Relaxed point defects in HfN4C2 (C2/c)

Each is one defect in a periodic cell, named by the atoms that it adds and removes. Nearby atoms may have rearranged, and its site needn't be the most stable one. Unless it was free, the lattice is the bulk crystal's, which may come from another functional.

One interstitial He atom (C4HeHf2N8), relaxed in r2SCAN with the lattice free:
15
Lattice="-1.8697 0.0032 5.6804 8.4533 -4.2533 -11.0487 16.9061 -0.0133 -22.0928" pbc="T T T"
N 22.619 -3.593 -28.031
N 18.952 -2.332 -23.41
C 19.834 -2.954 -22.906
He 16.512 -3.388 -20.544
N 14.041 -2.328 -17.675
Hf 15.562 -0.874 -17.702
C 12.321 -1.221 -14.706
N 13.23 -0.582 -14.144
N 10.376 -3.584 -13.056
C 11.289 -2.948 -12.5
Hf 8.046 -3.291 -9.498
N 9.575 -1.845 -9.536
C 3.772 -1.214 -4.288
N 4.653 -1.837 -3.78
N 0.989 -0.576 0.834
